Ti2AuC (P63/mmc)

Ti2AuC was derived from Nb2AuC (P63/mmc; itself a constructed crystal) by replacing Nb by Ti.

Structure relaxed by r2SCAN in a DFT program. Relaxed separately: the hybrid HSE06 and PBEsol.

Computing times, on virtual CPUs of a shared AMD EPYC server
Method | k-points | One run
r2SCAN | 14×14×3 | 34 s on 1 CPU
PBEsol | 14×14×3 | 18 s on 1 CPU
r2SCAN+SOC | 14×14×3 | 63 s on 1 CPU
HSE06 | 11×11×3 | 29 s on 6 CPUs
HISS | 11×11×3 | 31 s on 6 CPUs
PBEsol+DMFT (w2dynamics) | 18×18×4 | not given
One run is the wall time to compute the 8-atom cell from scratch, at fixed geometry with those k-points, plus any analysis of its bands, orbitals and charges, which differs between methods. DMFT's k-points and times are for primitive cells, which can have fewer atoms, and one run covers its bands and all the iterations of its loop.

The formation energy's elemental references include diamond-cubic C. The resistivity is only the part that phonons cause in a perfect, ordered crystal, by the Boltzmann equation with harmonic phonons and no thermal expansion. In tests, half of 74 compounds measured 1.1 to 2 times r2SCAN's value, or 1.2 to 2.1 times PBEsol's, in part from their defects. A quarter measured more, carbides often several times as much, and a few about a third less than was computed. Spin-orbit coupling is left out, and can matter with Au: in tests with Ta, W, Re, Ir and Pt, leaving it out put the resistivity 4 to 36% low. With a mean free path under about 3 nm a real metal's resistivity begins to saturate. That is left out, and may be why PBEsol puts titanium's and vanadium's about 25% high. Vanadium's is 60% high in r2SCAN, which makes its coupling too strong. The mean over directions is the inverse of the mean conductivity, and is near a polycrystal's value. HSE06 tends to make a metal's bands too wide and its moments too large, so a GGA is often nearer to measurement.

Hexagonal, P63/mmc (No. 194), with a = 3.061 Å, c = 13.644 Å
C 2a (0, 0, 0)
Ti 4f (2/3, 1/3, 0.0855)
Au 2c (1/3, 2/3, 1/4)

Property | Method and value
Formation energy (eV/atom) | r2SCAN gives −0.769, HSE06 gives −0.747, PBEsol gives −0.716
Volume per atom (Å³) | r2SCAN gives 13.84, HSE06 gives 13.71, PBEsol gives 13.50
Resistivity from phonons at 300 K (mean over directions), in μΩ cm | r2SCAN gives 52.6, PBEsol gives 47.5
Bulk modulus (GPa) | PBEsol gives 176

It has no band gap in r2SCAN, and the states at the Fermi level are mainly Ti d. It has none in HSE06 or HISS either. Dynamical mean-field theory (PBEsol+DMFT in w2dynamics; U = 3.7 eV and J = 0.57 eV on Ti d) describes the paramagnet at 600 K. Such results depend on U and J. The paramagnet is a Fermi liquid. It has a mass enhancement of 1.1 and no large unscreened d moment.

At 0 K, r2SCAN finds no imaginary vibration in a supercell of 400 atoms.